Relaxed surfaces of Ba4Mn2SbScO10F (I41md)

Miller indices refer to the conventional cell with roughly a = 8.1 Å, c = 16.9 Å. A slab's termination, or an adsorbate's site, needn't be the most stable one. Unless it was free, the lattice is the bulk crystal's, which may come from another functional.

A (112) slab (24 Ba, 6 F, 12 Mn, 60 O, 6 Sb and 6 Sc atoms), relaxed in r2SCAN with the first 58 atoms held:
114
Lattice="10.0749 0 0 0 11.4796 0 0 0 30.9984" pbc="T T F"
Sc 10.042 0 12.461
Sc 5.005 2.87 12.461
Mn 0.193 5.74 12.617
Mn 5.23 8.61 12.617
F 1.703 0 13.664
Ba 6.771 0.001 13.722
Ba 1.734 2.869 13.722
F 6.74 2.87 13.664
O 4.288 4.334 13.745
Ba 6.805 5.739 13.673
O 4.229 7.149 13.7
O 9.267 7.2 13.7
Ba 1.768 8.61 13.673
O 9.326 10.016 13.745
O 4.315 1.372 13.805
O 9.352 1.498 13.805
O 9.293 4.24 13.766
O 1.838 5.74 13.757
O 6.875 8.61 13.757
O 4.255 10.109 13.766
Mn 3.449 0 14.875
Mn 8.487 2.87 14.875
Sb 3.454 5.74 14.878
Sb 8.491 8.61 14.878
O 2.694 1.37 16.019
O 7.731 1.499 16.019
O 2.623 4.33 16.017
O 5.102 5.74 16.02
O 0.064 8.61 16.02
O 7.661 10.019 16.017
Ba 0.116 0.03 16.055
Ba 5.154 2.84 16.055
O 7.789 4.242 16.06
Ba 0.116 5.71 16.056
O 2.686 7.146 16.056
O 7.723 7.204 16.056
Ba 5.153 8.64 16.056
O 2.751 10.107 16.06
Sc 6.772 5.74 17.178
Sc 1.735 8.61 17.178
Mn 6.998 0 17.334
Mn 1.96 2.87 17.334
Ba 3.535 -0.001 18.39
O 0.959 1.41 18.417
O 5.997 1.46 18.417
Ba 8.573 2.87 18.39
Ba 3.501 5.74 18.439
F 8.508 5.74 18.381
F 3.47 8.61 18.381
Ba 8.539 8.609 18.439
O 8.643 0 18.475
O 3.605 2.87 18.475
O 6.056 4.276 18.462
O 0.985 4.369 18.483
O 1.045 7.112 18.522
O 6.082 7.238 18.522
O 6.023 9.98 18.483
O 1.018 10.073 18.462
Mn 8.353 3.077 8.284
Mn 3.316 11.273 8.284
O 7.312 4.608 8.702
O 2.276 9.741 8.702
O 2.53 1.434 8.93
O 7.567 1.436 8.93
O 0.075 2.932 8.971
Ba 5.03 2.876 9.041
O 5.113 11.417 8.971
Ba 10.067 11.474 9.041
O 2.659 4.32 9.121
O 7.696 10.03 9.121
Ba 0.29 5.669 9.155
Ba 5.327 8.68 9.156
Sb 6.81 0.004 10.1
Sb 1.772 2.866 10.1
Mn 6.934 5.563 10.333
Mn 1.897 8.786 10.334
O 8.636 5.812 11.017
O 3.599 8.537 11.019
O 6.138 7.06 11.052
O 1.101 7.288 11.052
O 5.941 1.417 11.225
O 0.903 1.453 11.225
O 5.814 4.279 11.176
O 0.777 10.071 11.176
O 8.394 0.142 11.317
O 3.356 2.728 11.316
O 0.965 4.242 11.289
O 6.003 10.107 11.289
Ba 3.459 5.813 11.418
Ba 8.497 8.536 11.418
Ba 8.585 2.931 11.557
Ba 3.547 11.418 11.558
Mn 0.132 5.76 19.603
Mn 5.169 8.589 19.603
Sb 5.235 2.871 19.655
Sb 0.197 11.478 19.655
O 9.433 7.063 20.573
O 4.396 7.287 20.574
O 1.899 0.011 20.707
O 6.936 2.859 20.707
Ba 1.926 2.983 20.659
O 4.369 4.251 20.677
O 9.406 10.099 20.677
Ba 6.964 11.366 20.659
O 4.479 1.413 20.79
O 9.516 1.457 20.789
O 9.627 4.36 20.786
Ba 6.478 5.868 20.848
Ba 1.441 8.481 20.848
O 4.588 9.989 20.784
Sc 8.647 2.981 21.703
Sc 3.61 11.369 21.703
F 8.573 3.086 23.587
F 3.537 11.259 23.586

A (100) slab (24 Ba, 6 F, 12 Mn, 60 O, 6 Sb and 6 Sc atoms, net moment 0.8 μB), relaxed in r2SCAN:
114
Lattice="8.1173 0 0 0 16.5599 0 0 0 28.1536" pbc="T T F"
O 4.059 3.832 8.005
Ba 2.058 6.388 8.003
Ba 6.059 6.388 8.003
O 0 7.711 7.992
Ba 2.045 2.257 8.117
Ba 6.073 2.257 8.117
O 0 4.038 8.063
O 4.059 7.883 8.228
O 1.955 0.025 9.892
O 6.163 0.025 9.892
O 0 2.096 9.944
Sc 0 8.153 9.856
O 4.059 1.915 10.05
O 1.986 4.053 10.05
O 6.132 4.053 10.05
Mn 4.059 8.156 9.996
Sb 4.059 16.425 9.972
Sc 4.059 3.979 10.059
Sb 0 4.101 10.056
O 2.138 8.119 10.115
O 5.979 8.119 10.115
F 0 10.215 10.073
O 1.886 12.372 10.052
O 6.231 12.372 10.052
Mn 4.059 12.557 10.061
O 4.059 14.458 10.072
Mn 0 0.115 10.2
O 0 6.034 10.236
F 4.059 6.008 10.156
Mn 0 12.237 10.198
Ba 2.063 10.194 11.951
Ba 6.055 10.194 11.951
O 0 12.479 12.016
Ba 2.014 14.365 11.971
Ba 6.103 14.365 11.971
O 4.059 16.465 11.954
Ba 2.045 2 12.091
Ba 6.072 2 12.091
O 0 3.886 12.08
Ba 2.035 6.185 12.071
Ba 6.082 6.185 12.071
O 0 8.26 12.136
O 4.059 12.278 12.08
O 0 16.479 12.146
O 4.059 4.075 12.184
O 4.059 8.196 12.157
O 1.943 0.009 14.077
O 6.174 0.009 14.077
F 4.059 1.882 14.077
O 2.056 4.022 14.077
Mn 4.059 4.027 14.077
O 6.061 4.022 14.077
Mn 0 4.205 14.077
O 0 6.233 14.077
Sb 0 8.216 14.077
O 2.07 8.164 14.077
O 6.047 8.164 14.077
Mn 4.059 8.362 14.077
O 0 10.208 14.077
O 4.059 10.355 14.077
Sc 0 12.217 14.077
Sb 4.059 12.31 14.077
O 2.074 12.38 14.077
O 6.044 12.38 14.077
F 0 14.348 14.077
O 4.059 14.322 14.077
Sc 4.059 16.324 14.077
Mn 0 16.442 14.077
O 4.059 4.075 15.97
O 4.059 8.196 15.997
O 0 8.26 16.018
O 0 16.479 16.008
Ba 2.045 2 16.062
Ba 6.072 2 16.062
O 0 3.886 16.073
Ba 2.035 6.185 16.083
Ba 6.082 6.185 16.083
O 4.059 12.278 16.074
O 0 12.479 16.138
Ba 2.063 10.194 16.202
Ba 6.055 10.194 16.202
Ba 2.014 14.365 16.183
Ba 6.103 14.365 16.183
O 4.059 16.465 16.2
O 0 6.034 17.918
Mn 0 0.115 17.954
F 4.059 6.008 17.997
O 2.138 8.119 18.039
O 5.979 8.119 18.039
Mn 0 12.237 17.955
O 4.059 1.915 18.104
Sc 4.059 3.979 18.094
Sb 0 4.101 18.097
O 1.986 4.053 18.104
O 6.132 4.053 18.104
F 0 10.215 18.08
O 1.886 12.372 18.102
O 6.231 12.372 18.102
Mn 4.059 12.557 18.092
O 4.059 14.458 18.081
O 0 2.096 18.21
Mn 4.059 8.156 18.158
Sb 4.059 16.425 18.182
O 1.955 0.025 18.261
O 6.163 0.025 18.261
Sc 0 8.153 18.297
O 4.059 7.883 19.925
Ba 2.045 2.257 20.037
Ba 6.073 2.257 20.037
O 4.059 3.832 20.149
O 0 4.038 20.091
Ba 2.058 6.388 20.15
Ba 6.059 6.388 20.15
O 0 7.711 20.162

A (101) slab (16 Ba, 4 F, 8 Mn, 40 O, 4 Sb and 4 Sc atoms, net moment 2 μB), relaxed in r2SCAN with the first 34 atoms held:
76
Lattice="8.1173 0 0 -4.0586 9.2212 0 0 0 30.3775" pbc="T T F"
Sb 0 1.842 12.438
Sc 4.059 1.75 12.392
O 0 6.507 12.419
O 1.989 1.879 12.455
O 6.129 1.879 12.455
O 4.059 6.436 12.531
O 0 3.643 13.32
F 4.059 3.647 13.322
Ba -2.05 8.3 13.367
Ba 2.05 8.3 13.367
O 0 0.935 14.213
Sc 0 5.468 14.215
O -2.118 5.646 14.302
O 2.118 5.646 14.302
Mn 4.059 5.555 14.257
O 4.059 0.997 14.382
F 0 7.364 15.144
Ba 2.051 2.797 15.189
Ba 6.066 2.797 15.189
O 4.059 4.73 16.011
O 2.121 0.079 16.093
Mn 4.059 0.051 16.08
O 5.997 0.079 16.093
O 0 4.685 16.136
Mn 0 0.211 16.158
O 0 2.008 17.039
Ba -2.05 6.533 16.973
Ba 2.05 6.533 16.973
O 1.993 3.743 17.889
O 6.124 3.743 17.889
Sb 0 3.773 17.904
O 4.059 8.338 17.922
O 0 8.51 17.867
Mn 4.059 3.928 17.98
Ba 2.043 6.591 8.112
O 2.198 4.024 8.622
O 6.066 3.466 8.702
Mn 4.117 3.624 8.796
Mn -0.07 3.811 8.919
O 0.15 8.33 8.939
O 3.925 8.132 9.04
Ba 1.965 0.702 9.683
Ba 6.104 0.935 9.755
O 0.035 5.59 9.785
O 0.059 2.666 10.612
O 4.022 2.722 10.57
Sb -0.039 7.354 10.62
O 2.075 7.211 10.695
O -2.061 7.389 10.725
Mn 4.032 7.451 10.736
Ba 2.047 4.577 11.536
Ba 6.062 4.652 11.523
O 0.02 9.118 11.547
O -0.012 0.074 11.566
O 0.016 5.547 18.743
Ba 2.033 0.907 18.815
Ba 6.089 0.972 18.785
O 3.993 5.716 18.809
O -0.033 2.913 19.713
O 4.099 2.85 19.652
O -2.09 7.401 19.674
Sc -0.028 7.365 19.709
O 2.07 7.585 19.674
Sb 4.063 7.46 19.765
F 4.047 0.049 20.626
O 8.078 0.069 20.626
Ba 2.018 4.715 20.694
Ba -1.923 4.921 20.999
Mn 4.054 2.01 21.308
Sc 0.083 1.939 21.419
O 2.164 2.072 21.523
O 0.215 6.529 21.476
O 3.893 6.528 21.485
O 5.906 1.798 21.681
Ba 1.92 8.21 22.269
F -0.074 3.637 22.473

A (103) slab (24 Ba, 6 F, 12 Mn, 60 O, 6 Sb and 6 Sc atoms), relaxed in r2SCAN with the first 56 atoms held:
114
Lattice="8.1173 0 0 -4.0586 14.7245 0 0 0 31.0716" pbc="T T F"
Ba 2.05 4.067 12.389
Ba 6.067 4.067 12.389
O 4.059 11.507 12.465
Sc 0 6.871 12.865
Sb 4.059 6.929 12.949
O 0 14.381 12.919
O 2.07 6.951 12.983
O 6.047 6.951 12.983
O 4.059 14.28 13.006
F 0 2.374 13.47
Ba -2.008 9.787 13.507
Ba 2.008 9.787 13.507
O 4.059 5.261 14.043
O -2.065 12.594 14.063
O 2.065 12.594 14.063
Sb 4.059 12.613 14.09
O 0 5.231 14.22
Mn 0 12.71 14.233
Ba 2.05 0.747 14.647
Ba 6.067 0.747 14.647
F 0 8.059 14.611
O 4.059 8.056 14.607
Mn 0 3.569 15.227
O 4.059 10.991 15.242
O 1.938 3.587 15.253
O 6.179 3.587 15.253
O 0 10.874 15.304
Mn 4.059 3.669 15.374
O 4.059 13.74 15.748
Ba 2.008 6.396 15.812
Ba 6.11 6.396 15.812
O 0 13.835 15.888
Sc 4.059 9.199 16.288
O 4.059 1.846 16.365
O 0 2.022 16.402
Mn 0 9.254 16.368
O -1.94 9.311 16.452
O 1.94 9.311 16.452
O 4.059 4.795 17.029
Ba -2.008 12.08 16.954
Ba 2.008 12.08 16.954
Sc 0 0.159 17.429
O 2.07 0.239 17.547
Sb 4.059 0.216 17.514
O 6.047 0.239 17.547
O 0 7.668 17.484
O 4.059 7.568 17.57
F 4.059 10.387 18.034
Ba 2.008 3.074 18.071
Ba 6.11 3.074 18.071
O 2.065 5.882 18.627
O 6.052 5.882 18.627
O 0 13.273 18.607
Sb 4.059 5.9 18.655
Mn 0 5.997 18.797
O 4.059 13.243 18.785
O 0 3.275 8.073
O 0 6.423 8.69
Ba 1.929 1.862 9.125
Ba 6.188 1.862 9.125
Sb 0 4.643 9.433
O 2.077 4.606 9.576
O 6.041 4.606 9.576
Mn 4.059 4.546 9.741
F 0 14.634 9.897
O 0 0.185 10.002
Ba -1.949 7.425 10.102
Ba 1.949 7.425 10.102
O -1.939 10.317 10.55
O 1.939 10.317 10.55
O 4.059 2.765 10.671
O 0 3.028 10.73
Mn 0 10.28 10.888
Mn 4.059 10.294 10.853
O 0 5.645 11.261
O 4.059 5.885 11.264
Ba -1.961 13.162 11.358
Ba 1.961 13.162 11.358
O 0 8.494 11.582
Sc 0 1.167 11.695
Mn 4.059 1.17 11.761
O 2.137 1.273 11.849
O 5.98 1.273 11.849
O 4.059 8.559 11.82
O 0 11.571 12.161
F 0 1.43 19.041
O 4.059 1.287 19.243
Ba -1.993 8.761 19.206
Ba 1.993 8.761 19.206
O 4.059 4.246 19.728
O -2.036 11.614 19.711
O 2.036 11.614 19.711
Mn 4.059 11.577 19.762
Mn 0 11.552 19.937
O 0 4.179 20.019
O 0 7.201 20.346
Ba -2.124 14.416 20.328
Ba 2.124 14.416 20.328
O 4.059 6.966 20.386
O 4.059 9.944 20.683
Sc 4.059 2.659 20.857
Mn 0 2.394 20.964
O 1.998 2.458 20.958
O 6.119 2.458 20.958
O 0 9.858 21.009
Ba 1.927 5.298 21.544
Ba 6.191 5.298 21.544
O 0 0.673 21.559
Sc 4.059 8.44 21.812
Sb 0 8.152 22.035
O -2.049 8.171 22.134
O 2.049 8.171 22.134
F 4.059 3.954 22.474
O 0 6.503 23.006
